Relaxed structures: amorphous Zr58Zn25Nb17 oxide

A learned potential made each cell by melting and quenching, and DFT then relaxed it at 0 K.

A cell of the glass, with its volume free (Nb6O66Zn9Zr21), relaxed in r2SCAN+rVV10:
102
Lattice="10.9431 0 0 0 10.9431 0 0 0 10.9431" pbc="T T T"
O 0.375 2.433 0.101
O 4.547 5.456 0.201
O 4.352 9.627 0.264
O 7.204 10.743 0.38
O 8.774 3.609 0.64
Zr 10.665 4.415 0.685
O 0.145 6.497 0.731
Zn 5.889 6.86 0.846
Zr 2.241 2.226 1.098
O 1.385 0.247 1.2
Zr 7.951 1.725 1.229
Zr 5.186 3.816 1.169
Zn 2.683 9.756 1.151
O 6.866 5.189 1.315
Zn 5.348 10.868 1.319
O 2.347 7.795 1.351
O 1.498 4.132 1.653
O 9.231 8.111 1.723
O 9.516 0.167 1.753
O 3.763 0.924 1.927
Zr 7.911 9.596 2.01
O 6.352 8.197 2.103
O 9.79 5.143 2.439
O 3.742 3.379 2.474
O 6.505 2.982 2.613
Nb 10.467 7.079 2.641
O 6.71 0.48 2.707
O 9.052 2.422 2.803
O 1.63 2.014 3.1
Zr 7.972 4.384 3.063
O 3.765 5.908 3.248
O 3.19 9.646 3.152
Nb 2.489 4.588 3.322
O 1.21 6.014 3.437
O 0.545 8.435 3.392
Zr 10.602 1.2 3.49
Nb 2.85 0.505 3.636
Zr 2.7 7.688 3.652
O 6.78 5.69 3.937
O 7.797 9.204 3.957
Zr 6.429 7.593 4.153
O 9.306 6.763 4.266
Zr 6.089 1.815 4.434
O 1.208 10.941 4.486
O 4.609 8.002 4.68
O 4.113 1.152 4.798
O 10.619 2.682 4.804
O 9.456 0.265 4.874
O 7.622 3.169 5.079
O 2.397 3.938 5.123
Zn 0.748 9.267 5.42
O 2.124 7.858 5.525
O 6.802 0.497 5.684
Zn 9.084 2.001 5.794
Zn 0.504 3.961 5.782
Zr 8.16 9.985 5.844
O 5.275 3.243 5.929
Nb 9.258 6.756 6.138
O 7.289 8.003 6.114
O 9.929 8.592 6.167
O 10.749 5.646 6.49
Zn 3.769 8.201 6.495
O 7.75 5.655 6.575
Zr 3.466 3.436 6.846
Zr 6.994 3.712 7.159
O 0.92 9.881 7.282
O 9.051 2.961 7.466
O 5.079 7.002 7.535
O 1.038 3.326 7.628
O 2.869 5.295 7.554
O 8.919 10.647 7.633
O 3.754 9.687 7.742
Zn 2.285 0.097 7.86
O 3.402 1.719 7.931
Nb 6.974 7.12 8.096
O 8.9 7.43 8.119
O 6.825 2.033 8.304
O 4.909 3.964 8.349
Zr 0.952 5.378 8.311
Zr 10.42 9.082 8.365
O 6.825 9.098 8.51
O 7.129 5.205 8.829
O 0.496 7.28 8.789
Zr 10.454 2.515 8.862
O 0.518 0.754 9.066
Zr 7.663 0.049 9.217
Zr 4.132 5.867 9.202
Zr 4.993 2.051 9.276
Zr 4.843 9.142 9.309
O 5.524 0.161 9.414
O 10.47 4.492 9.545
O 3.253 7.715 9.598
O 5.901 7.246 9.851
O 2.082 5.564 10.019
O 9.325 9.772 9.989
O 9.017 1.405 10.162
O 0.854 9.234 10.339
Zn 7.576 4.553 10.49
Nb 1.584 7.465 10.61
O 3.743 2.767 10.781
Zr 10.718 0.108 10.869
O 6.34 2.591 10.933

A cell of the glass, with its volume free (Nb6O64Zn9Zr20), relaxed in r2SCAN+rVV10:
99
Lattice="10.6345 0 0 0 10.6345 0 0 0 10.6345" pbc="T T T"
Zn 7.637 8.016 0.089
O 1.545 5.075 0.218
O 2.195 2.677 0.292
O 0.941 8.13 0.439
Zr 5.917 0.969 0.617
Zr 10.52 3.628 0.681
O 4.207 4.473 0.716
Zr 9.308 0.377 0.821
O 3.259 7.14 0.876
O 10.149 5.84 1.156
O 5.643 7.724 1.181
Nb 1.395 6.589 1.376
O 8.715 3.863 1.634
Zn 1.35 9.792 1.581
O 7.428 0.015 1.689
O 6.472 5.29 1.742
O 4.722 10.139 1.67
Nb 8.385 5.67 1.907
O 10.214 1.786 1.971
O 8.155 7.868 1.964
Zr 3.04 3.357 2.202
Zr 4.632 6.19 2.278
O 10.151 9.78 2.31
O 4.882 1.933 2.428
O 0.92 3.823 2.478
O 2.301 1.343 2.746
Zr 6.414 8.936 2.655
O 2.633 5.604 2.79
O 2.568 9.263 2.901
O 0.604 7.032 3.168
O 4.68 4.292 3.3
Nb 3.774 0.077 3.381
Zr 9.525 8.346 3.551
Zr 0.503 2.072 3.705
O 8.73 6.205 3.733
O 5.664 7.144 3.72
O 5.383 9.979 4.1
Nb 5.458 2.862 4.267
O 2.307 3.432 4.309
O 7.816 9.028 4.313
Zr 1.053 5.071 4.374
O 6.947 1.612 4.516
Zn 1.822 8.42 4.536
O 10.087 3.668 4.626
O 9.512 1.105 4.781
O 4.087 1.539 4.797
O 7.001 4.073 4.784
Zn 7.008 6.131 4.753
O 0.038 9.185 5.103
Zn 6.877 10.439 5.244
O 3.101 9.75 5.264
Zr 8.415 2.702 5.491
O 1.763 6.714 5.476
O 1.363 1.367 5.563
O 4.641 3.595 5.95
Zr 2.823 2.655 6.233
Zr 10.524 0.166 6.311
O 1.449 4.405 6.415
O 9.945 5.764 6.75
O 6.938 6.061 6.679
Zn 6.019 4.347 7.09
O 6.735 10.289 7.116
O 9.56 2.195 7.231
Zr 3.15 9.685 7.226
O 6.986 2.427 7.259
Nb 1.086 6.443 7.29
O 3.682 1.033 7.465
O 1.532 8.343 7.472
Zn 0.282 3.518 7.734
Zn 5.82 7.165 7.689
O 9.461 9.83 7.775
O 4.535 8.476 7.929
O 1.246 0.134 7.984
Zn 5.295 1.879 8.178
O 2.099 2.843 8.351
O 2.401 5.814 8.429
Zr 8.731 6.056 8.374
O 7.631 7.843 8.501
Nb 7.678 9.78 8.578
O 4.819 3.835 8.738
O 7.371 4.524 8.651
O 10.478 7.119 8.798
Zr 8.267 2.688 8.975
O 9.833 4.293 9.205
Zr 0.445 9.093 9.231
O 5.134 6.442 9.479
Zr 2.383 1.056 9.569
Zr 3.032 4.29 9.599
O 2.871 9.575 9.571
O 7.644 0.771 9.663
O 4.42 1.247 9.946
O 6.182 9.468 10.005
O 9.774 2.02 10.193
Zr 4.433 8.286 10.152
O 9.166 9.311 10.205
Zr 6.136 4.805 10.343
O 7.91 6.081 10.498
O 0.813 0.105 10.621
O 6.722 2.835 10.588

A cell of the glass, with its volume free (Nb6O66Zn9Zr21), relaxed in r2SCAN+rVV10:
102
Lattice="10.7736 0 0 0 10.7736 0 0 0 10.7736" pbc="T T T"
O 2.695 1.372 0.04
O 8.64 3.126 0.149
Zr 5.164 6.477 0.109
O 6.856 7.561 0.088
O 0.502 3.996 0.406
O 1.734 7.182 0.35
Zn 3.212 9.089 0.406
Zr 10.257 10.007 0.475
Zr 2.595 3.501 0.566
O 9.844 8.019 0.627
O 5.072 9.865 0.591
Zr 4.849 1.14 0.733
O 8.851 5.511 0.928
O 7.995 9.858 0.855
O 1.531 9.802 1.117
O 5.718 5.082 1.398
Zn 7.487 4.261 1.543
O 4.047 7.491 1.636
O 4.177 2.818 1.777
Zr 8.413 7.312 1.804
O 10.443 0.849 1.863
Zr 10.378 2.927 1.915
O 2.825 5.064 2.131
Nb 2.016 6.774 2.109
O 6.362 1.149 2.207
O 1.596 2.518 2.236
O 3.692 0.32 2.589
Zr 1.686 0.453 2.581
O 8.503 2.825 2.716
O 6.567 7.927 2.701
Zr 7.07 9.968 2.671
O 0.348 6.516 2.793
O 8.922 9.02 3.074
Zr 4.633 4.146 3.156
O 6.67 4.148 3.563
O 8.597 6.228 3.589
Zr 4.696 7.91 3.587
O 2.599 7.959 3.604
O 10.738 4.002 3.66
Nb 7.136 2.204 3.8
O 0.909 9.973 4.007
O 5.405 9.735 4.055
O 7.9 0.357 4.157
O 4.983 5.997 4.223
O 5.164 2.348 4.292
Zn 1.566 3.265 4.495
O 2.3 1.448 4.615
Zn 7.034 5.812 4.619
Zr 10.279 5.816 4.608
Zr 4.169 0.508 4.688
O 3.242 4.215 4.702
Zr 9.757 9.9 4.701
O 10.445 7.799 5.143
O 10.091 1.258 5.364
O 1.717 6.173 5.486
Zr 1.642 8.347 5.535
O 7.595 2.502 5.624
O 4.048 7.588 5.837
O 8.964 4.67 5.95
Nb 3.59 5.696 5.883
O 3.079 9.991 5.946
Zn 1.236 0.746 6.028
Zn 7.346 0.358 6.29
O 5.488 0.595 6.277
O 0.548 3.377 6.31
Nb 9.605 2.848 6.435
O 7.066 6.581 6.389
O 8.544 9.617 6.363
Zn 5.562 2.551 6.537
O 0.372 9.784 6.488
O 5.157 4.556 6.678
Zn 7.495 8.218 7.214
O 8.7 1.239 7.581
O 3.77 2.443 7.557
O 2.173 8.021 7.595
Zr 7.342 5.05 7.672
O 3.096 5.4 7.739
Zr 3.976 9.115 7.667
O 0.981 1.064 8.016
O 5.931 9 8.124
Zr 9.959 10.318 8.071
O 6.509 3.153 8.283
O 9.143 3.596 8.339
Nb 4.398 4.067 8.707
Nb 2.587 1.544 8.815
O 3.614 10.691 8.807
O 8.434 6.074 8.946
O 8.451 9.02 8.87
O 5.736 5.487 9.079
O 0.263 6.129 9.134
Zr 2.19 6.684 9.139
O 2.269 3.401 9.27
Zr 7.989 1.979 9.4
O 0.251 9.312 9.433
Zn 9.751 7.625 9.467
O 3.87 7.937 9.609
O 9.526 0.633 9.903
Zr 9.737 4.786 9.982
Zr 6.694 9.456 10.044
O 6.477 0.808 10.056
O 4.631 2.851 10.132
O 3.489 5.26 10.245

A cell of the glass, with its volume free (Nb6O66Zn9Zr21), relaxed in r2SCAN+rVV10:
102
Lattice="10.7176 0 0 0 10.7176 0 0 0 10.7176" pbc="T T T"
Zr 7.668 4.211 0.048
O 0.419 9.388 0.003
O 0.746 1.453 0.138
Zr 6.198 7.745 0.084
O 9.381 3.167 0.271
Zn 3.506 5.639 0.83
Zr 6.644 0.87 0.936
O 5.508 9.763 0.882
O 3.091 0.279 0.975
Zr 0.477 3.453 1.076
O 5.268 6.316 1.127
Zn 3.877 2.019 1.197
Nb 1.154 10.518 1.188
O 6.733 2.895 1.263
O 1.668 5.279 1.413
Zn 0.086 6.493 1.43
O 8.308 0.092 1.533
O 7.541 8.075 1.613
O 3.957 3.801 1.867
O 7.403 5.14 2.287
O 2.152 9.096 2.335
O 10.051 4.672 2.449
Zn 4.076 9.584 2.42
O 10.34 7.943 2.542
O 5.336 1.422 2.616
O 10.705 10.581 2.629
O 1.197 2.514 2.73
Zr 8.874 9.361 2.721
Zr 5.831 3.769 2.876
Zn 2.43 4.282 3.064
Zr 6.709 6.99 3.13
O 4.748 7.831 3.171
O 7.666 3.065 3.737
Nb 8.792 4.499 3.869
O 2.368 6.06 4.04
Zr 0.972 8.845 4.004
O 5.561 5.49 4.144
O 7.631 8.542 4.131
O 8.301 6.274 4.391
O 4.293 10.375 4.361
O 1.66 0.062 4.595
O 7.179 0.488 4.617
Nb 5.498 1.088 4.553
O 4.889 2.986 4.607
Nb 3.91 6.994 4.655
O 9.833 9.554 4.742
Zr 0.884 1.921 4.757
O 2.165 3.63 4.905
O 2.778 8.421 5.118
O 10.283 4.08 5.165
O 0.142 7.157 5.171
O 9.873 1.758 5.713
O 5.571 7.56 5.697
Zr 9.009 7.876 5.661
Zn 8.683 0.319 5.82
Zr 1.126 5.377 5.805
O 7.859 4.37 5.926
O 3.948 5.56 6.147
Zr 3.033 10.417 6.149
Zr 6.163 5.534 6.326
O 4.721 1.196 6.417
Zr 3.64 3.256 6.396
O 2.105 1.613 6.535
O 7.911 9.529 6.773
O 7.719 6.862 6.983
O 1.322 9.558 6.972
Nb 9.11 3.41 7.058
O 5.499 3.807 7.198
O 1.858 6.572 7.24
O 7.766 2.064 7.334
O 1.894 4.057 7.421
Zr 6.214 8.598 7.436
O 4.094 9.058 7.358
O 10.303 5.311 7.475
O 9.971 7.992 7.907
O 5.492 6.629 8.135
O 10.444 2.545 8.227
Zr 3.491 7.265 8.196
Zr 5.99 1.935 8.421
O 3.733 2.595 8.461
O 5.806 10.499 8.493
O 8.359 4.393 8.648
Nb 0.561 9.176 8.598
Zr 1.689 2.131 8.675
Zr 8.782 6.462 8.773
Zn 8.105 10.208 8.803
O 9.993 10.609 8.783
O 2.36 0.123 8.968
Zn 4.567 4.406 9.029
Zr 1.154 5.511 8.958
O 7.431 8.389 9.19
O 1.75 7.767 9.326
O 3.267 5.642 9.54
O 6.124 3.601 9.65
O 7.605 1.177 9.809
Zn 9.587 1.57 9.816
Zr 4.137 10.294 9.82
O 4.403 8.291 9.855
O 1.481 3.728 9.996
O 10.326 6.075 10.203
O 5.011 1.368 10.349
O 7.552 6.179 10.37

A cell of the glass, with its volume free (Nb6O64Zn9Zr20), relaxed in r2SCAN+rVV10:
99
Lattice="10.6449 0 0 0 10.6449 0 0 0 10.6449" pbc="T T T"
O 3.894 3.529 0.127
O 1.899 1.634 0.189
Nb 9.767 8.941 0.34
O 3.752 10.368 0.271
O 0.943 9.725 0.372
O 9.53 1.783 0.645
Zn 9.993 3.678 0.597
O 6.199 0.223 0.684
Zr 4.576 1.618 0.744
O 1.271 4.263 0.763
O 8.556 5.05 0.789
O 8.069 7.903 0.819
Zn 7.724 1.326 0.942
Zr 6.213 8.913 0.928
Zr 2.888 8.741 1.212
O 0.044 7.052 1.416
O 6.328 2.595 1.512
Zn 0.383 0.803 1.575
O 5.384 5.843 1.618
O 2.765 6.723 1.697
Zr 6.8 4.444 1.851
Zn 2.245 2.987 2.134
O 9.657 9.941 2.092
Nb 1.148 5.715 2.244
Zn 8.859 6.554 2.175
O 4.689 8.619 2.367
O 3.824 1.652 2.518
O 10.45 4.203 2.68
O 2.224 9.684 2.829
O 6.988 9.37 2.874
O 2.735 4.642 3.039
O 1.16 1.697 3.115
O 8.032 5.017 3.43
Zr 4.137 6.06 3.379
O 5.448 4.279 3.621
Zr 2.678 0.577 3.913
O 8.766 7.447 3.892
Zr 8.917 9.434 3.86
O 0.864 6.283 3.984
O 8.367 2.426 4.158
Nb 9.55 3.781 4.268
Zr 5.493 9 4.328
O 5.909 6.945 4.485
O 3.36 7.622 4.494
O 0.204 8.9 4.85
O 9.526 0.392 5.007
O 4.338 10.497 5.05
O 6.066 1.977 5.232
Zr 7.78 6.362 5.299
O 7.264 9.803 5.301
Nb 5.246 3.652 5.368
O 3.62 2.469 5.549
Zr 1.565 7.518 5.463
O 0.097 3.157 5.615
O 3.882 5.159 5.567
O 9.208 5.021 5.742
O 1.793 0.565 5.828
Zr 7.839 1.195 5.884
Zn 1.79 2.493 6.094
O 6.508 4.879 6.236
Zn 5.039 6.521 6.46
Zr 0.13 10.251 6.474
O 0.913 5.987 6.764
O 8.174 7.588 6.798
O 5.442 8.431 6.753
Zr 4.473 1.035 6.941
Zn 2.808 5.165 7.158
O 0.889 8.577 7.248
O 6.336 0.489 7.342
O 8.547 2.595 7.305
O 3.072 7.281 7.309
O 8.859 10.579 7.425
O 5.373 3.052 7.541
Zr 10.242 4.328 7.47
Zr 7.218 9.191 7.507
O 1.709 3.641 7.624
O 3.73 10.006 8.001
O 0.529 0.504 8.398
O 8.347 4.965 8.36
Nb 6.944 3.66 8.484
O 5.142 6.395 8.509
Zr 1.232 7.056 8.602
Nb 4.364 8.253 8.629
O 3.27 1.717 8.658
Zr 9.326 1.35 9.03
O 0.138 5.437 9.131
O 10.487 2.989 9.196
O 6.188 8.927 9.237
O 2.753 5.441 9.282
Zr 2.248 0.058 9.414
O 7.444 2.212 9.55
O 10.071 7.827 9.472
Zr 2.046 3.364 9.64
O 2.507 8.429 9.606
Zn 9.016 6.098 9.822
O 6.264 4.508 10.055
O 8.803 10.211 10.076
Zr 4.534 5.569 10.311
O 4.589 7.711 10.612

A cell of the glass, with its volume free (Nb6O63Zn8Zr20), relaxed in r2SCAN+rVV10:
97
Lattice="10.529 0 0 0 10.529 0 0 0 10.529" pbc="T T T"
O 3.403 10.156 0.038
Zr 1.536 6.767 0.234
O 3.287 2.128 0.348
Zr 6.876 5.169 0.309
Zr 1.885 3.546 0.811
Zr 7.48 2.095 0.865
Zr 4.605 8.503 0.858
Zr 9.747 10.143 1.05
O 5.758 3.506 1.158
O 8.372 6.383 1.387
O 5.755 6.761 1.404
O 0.707 8.178 1.395
O 8.237 3.94 1.642
O 3.181 6.986 1.642
Zr 2.599 0.56 1.764
O 0.708 5.131 1.809
O 6.235 9.297 1.949
O 9.044 1.273 2.134
O 1.411 2.253 2.266
O 9.021 8.853 2.445
O 3.328 4.365 2.482
O 3.746 9.507 2.468
O 6.372 1.378 2.593
Nb 9.392 5.091 2.581
Zr 7.313 7.716 2.659
O 0.771 10.452 2.683
Zr 5.028 3.091 2.959
Nb 4.19 6.168 3.052
O 3.881 1.347 3.18
O 5.65 5.017 3.408
Zr 0.463 8.449 3.42
Zr 5.379 10.303 3.554
O 9.645 3.605 3.725
Zn 7.898 1.796 3.842
Zn 1.629 5.042 3.781
Zr 0.271 1.826 3.911
O 8.237 6.073 3.894
O 5.392 7.461 3.876
O 0.176 6.424 4.036
O 6.589 3.056 4.515
O 3.011 6.289 4.513
O 7.117 9.014 4.491
O 1.871 9.073 4.722
O 1.438 3.458 4.819
O 9.243 0.947 4.914
Zn 6.857 4.911 4.962
O 9.7 8.663 4.952
O 6.365 0.766 5.309
O 4.241 3.479 5.347
O 4.364 9.434 5.338
O 1.541 1.097 5.401
Zr 9.303 6.78 5.706
Zr 5.77 8.049 5.891
Zr 8.402 9.93 5.963
O 3.808 1.214 6.077
O 7.252 6.441 6.135
Nb 2.64 10.017 6.106
Nb 5.594 2.264 6.218
Nb 2.565 2.764 6.198
Zn 2.795 6.58 6.465
O 6.66 3.801 6.89
O 4.731 6.708 7.009
O 2.303 4.805 7.149
O 10.117 5.816 7.229
O 9.047 8.207 7.201
O 2.475 8.376 7.205
O 6.735 9.256 7.189
O 8.795 0.414 7.708
O 1.112 10.395 7.702
O 1.551 2.464 7.787
O 9.651 3.034 7.816
Zn 6.551 5.494 7.798
O 6.207 1.352 7.942
O 4.159 2.837 7.926
Zn 7.795 2.759 8.105
O 3.633 10.375 8.145
Zr 0.569 4.386 8.398
Zn 3.787 4.597 8.605
Zr 10.453 1.319 8.669
Zn 4.874 7.323 8.82
Zr 9.354 7.289 8.961
Nb 2.14 9.428 9.087
Zr 7.266 10.132 9.06
O 7.716 6.179 9.204
Zr 4.452 1.305 9.295
O 0.778 8.059 9.288
O 5.28 5.461 9.407
O 5.788 8.752 9.7
O 7.454 3.449 9.828
O 10.456 5.754 9.837
O 3.187 7.785 9.783
O 2.345 4.951 9.899
O 0.477 2.935 10.061
O 8.699 8.937 10.053
O 8.755 0.932 10.156
O 0.894 0.079 10.288
O 6.114 0.802 10.377
